Relaxed surfaces of SBi2Po2 (R-3m)

Miller indices refer to the conventional cell with roughly a = 4.3 Å, c = 30.7 Å. A slab's termination, or an adsorbate's site, needn't be the most stable one. Unless it was free, the lattice is the bulk crystal's, which may come from another functional.

A (0001) slab (4 Bi, 4 Po and 2 S atoms), relaxed in r2SCAN+D4:
10
Lattice="4.3253 0 0 -2.1627 3.7459 0 0 0 31.8566" pbc="T T F"
Po 0 0 7.264
Bi 2.163 1.249 9.11
S 0 2.497 10.81
Bi 0 0 12.502
Po 2.163 1.249 14.359
Po 0 2.497 17.498
Bi 0 0 19.355
S 2.163 1.249 21.047
Bi 0 2.497 22.747
Po 0 0 24.593
